Relaxed crystal structures

Hf2Co2In (Cmmm), relaxed in r2SCAN:
{"group": "Cmmm", "cell": {"a": 4.045, "b": 13.605, "c": 3.165}, "sites": [["Hf", "4i", 0, 0.1525, 0], ["Co", "4j", 0, 0.3104, 0.5], ["In", "2c", 0.5, 0, 0.5]]}

Co2AlSi2 (P-3m1), relaxed in PBE:
{"group": "P-3m1", "cell": {"a": 3.933, "c": 4.623}, "sites": [["Al", "1a", 0, 0, 0], ["Co", "2d", "1/3", "2/3", 0.1623], ["Si", "2d", "1/3", "2/3", 0.6522]]}

Co2Al2Si (P-3m1), relaxed in r2SCAN:
{"group": "P-3m1", "cell": {"a": 3.86, "c": 4.907}, "sites": [["Si", "1a", 0, 0, 0], ["Co", "2d", "1/3", "2/3", 0.1381], ["Al", "2d", "1/3", "2/3", 0.6444]]}

Co2BeSi2 (P-4c2), relaxed in r2SCAN:
{"group": "P-4c2", "cell": {"a": 5.139, "c": 8.214}, "sites": [["Co", "2b", 0.5, 0.5, 0.25], ["Co", "2c", 0, 0, 0], ["Co", "4i", 0, 0.5, 0.1346], ["Be", "4f", 0.1649, 0.1649, 0.75], ["Si", "8j", 0.3498, 0.1949, 0.0971]]}

Co2AlSi2 (P-3m1), no spin, relaxed in r2SCAN:
{"group": "P-3m1", "cell": {"a": 3.824, "c": 9.54}, "sites": [["Si", "2c", 0, 0, 0.2441], ["Al", "2d", "1/3", "2/3", 0.075], ["Co", "2d", "1/3", "2/3", 0.3358], ["Si", "2d", "1/3", "2/3", 0.5706], ["Co", "2d", "1/3", "2/3", 0.8121]]}

Co2GeSi2 (P3m1), relaxed in r2SCAN:
{"group": "P3m1", "cell": {"a": 3.862, "c": 4.718}, "sites": [["Co", "1a", 0, 0, 0], ["Co", "1b", "1/3", "2/3", 0.3074], ["Ge", "1a", 0, 0, 0.5114], ["Si", "1b", "1/3", "2/3", 0.808], ["Si", "1c", "2/3", "1/3", 0.1394]]}

Co2BeAl2 (I4/mmm), relaxed in PBE:
{"group": "I4/mmm", "cell": {"a": 2.848, "c": 13.936}, "sites": [["Be", "2a", 0, 0, 0], ["Co", "4e", 0, 0, 0.4105], ["Al", "4e", 0, 0, 0.1818]]}

Co2AlSi2 (P-3m1), relaxed in r2SCAN:
{"group": "P-3m1", "cell": {"a": 3.824, "c": 9.54}, "sites": [["Si", "2c", 0, 0, 0.2441], ["Al", "2d", "1/3", "2/3", 0.075], ["Co", "2d", "1/3", "2/3", 0.3358], ["Si", "2d", "1/3", "2/3", 0.5706], ["Co", "2d", "1/3", "2/3", 0.8121]]}
